Relaxed surfaces of GaAgTe2 (P-4m2)

Miller indices refer to the conventional cell with roughly a = 4.4 Å, c = 6.3 Å. A slab's termination, or an adsorbate's site, needn't be the most stable one. Unless it was free, the lattice is the bulk crystal's, which may come from another functional.

A (001) slab (4 Ag, 4 Ga and 8 Te atoms), relaxed in r2SCAN+rVV10:
16
Lattice="6.0892 0 0 0 6.0892 0 0 0 27.4195" pbc="T T F"
Ag 3.045 0 8.428
Te 4.831 1.786 8.887
Te 1.258 4.303 8.887
Ga 0 0 10.453
Ga 3.045 3.045 10.453
Te 1.624 1.421 12.02
Te 4.466 4.668 12.02
Ag 0 3.045 13.449
Ag 3.045 0 13.97
Te 4.668 1.624 15.4
Te 1.421 4.466 15.4
Ga 0 0 16.967
Ga 3.045 3.045 16.967
Te 1.786 1.258 18.533
Te 4.303 4.831 18.533
Ag 0 3.045 18.991

A (001) slab (2 Ag, 2 Ga and 4 Te atoms), relaxed in r2SCAN+rVV10 with the first 4 atoms held:
8
Lattice="4.3057 0 0 0 4.3057 0 0 0 25.7143" pbc="T T F"
Te 0 2.153 10.299
Ag 2.153 2.153 12.005
Te 2.153 0 13.71
Ga 0 0 15.259
Te 2.153 0 7.179
Ga 0 0 8.688
Te 0 2.153 16.885
Ag 2.153 2.153 18.385

A (112) slab (7 Ag, 7 Ga and 14 Te atoms), relaxed in r2SCAN+rVV10:
28
Lattice="6.0892 0 0 0 8.9138 0 0 0 27.8472" pbc="T T F"
Te 1.758 0.057 6.75
Te 1.326 4.806 7.286
Ag 2.485 2.395 7.897
Ga 2.698 6.939 7.917
Ag 0.4 0.424 9.103
Te 4.758 7.065 9.49
Te 4.634 2.538 9.571
Ga 6.077 4.74 9.552
Ag 3.041 7.217 11.635
Te 1.497 0.563 11.714
Ga 3.117 2.658 11.746
Te 1.612 4.856 11.654
Ga 0.013 0.594 13.924
Te 4.597 2.776 13.93
Ag 0.068 5.051 13.924
Te 4.597 7.327 13.918
Te 1.497 0.626 16.133
Ga 3.117 7.445 16.101
Ag 3.041 2.886 16.212
Te 1.612 5.247 16.193
Ga 6.077 5.363 18.295
Te 4.634 7.565 18.277
Te 4.758 3.037 18.357
Ag 0.4 0.765 18.744
Ga 2.698 3.164 19.931
Ag 2.485 7.708 19.95
Te 1.326 5.296 20.561
Te 1.758 1.132 21.097

A (113) slab (14 Ag, 14 Ga and 28 Te atoms), relaxed in r2SCAN+rVV10:
56
Lattice="6.0892 0 0 0 22.4323 0 0 0 26.7694" pbc="T T F"
Te 4.18 2.001 7.673
Te 1.425 12.796 7.783
Te 1.704 17.044 7.878
Te 4.744 6.11 7.971
Ag 5.953 0.192 8.225
Ga 2.647 14.831 8.704
Ga 5.651 3.913 8.755
Te 4.339 10.515 9.392
Ag 2.798 18.798 9.51
Ag 5.579 8.114 9.569
Te 1.702 21.439 9.615
Ga 6.07 12.422 9.9
Ga 2.997 1.309 9.964
Te 1.647 3.609 10.279
Te 4.745 14.754 10.261
Ag 3.471 5.888 10.394
Ag 0.498 16.944 10.353
Te 1.612 7.882 11.221
Te 4.79 19.021 11.286
Ga 3.058 10.08 11.626
Ga 0.047 21.261 11.724
Te 4.631 1.004 12.028
Te 1.502 12.173 12.083
Ag 6.07 3.32 12.436
Ag 3.111 14.368 12.417
Te 1.623 16.649 12.932
Te 4.549 5.509 12.968
Ga 0.117 7.556 13.385
Ga 3.172 18.773 13.385
Te 4.549 9.603 13.802
Te 1.623 20.896 13.838
Ag 6.07 11.793 14.333
Ag 3.111 0.745 14.352
Te 1.502 2.94 14.686
Te 4.631 14.109 14.741
Ga 0.047 16.284 15.046
Ga 3.058 5.033 15.144
Te 1.612 7.231 15.549
Te 4.79 18.524 15.484
Ag 3.471 9.225 16.376
Ag 0.498 20.601 16.416
Te 4.745 0.359 16.509
Te 1.647 11.504 16.49
Ga 2.997 13.804 16.806
Ga 6.07 2.691 16.869
Ag 5.579 6.999 17.2
Te 1.702 16.107 17.154
Ag 2.798 18.748 17.259
Te 4.339 4.598 17.377
Ga 5.651 11.2 18.015
Ga 2.647 0.282 18.065
Ag 5.953 14.921 18.545
Te 4.744 9.003 18.798
Te 1.704 20.502 18.892
Te 1.425 2.317 18.987
Te 4.18 13.112 19.096
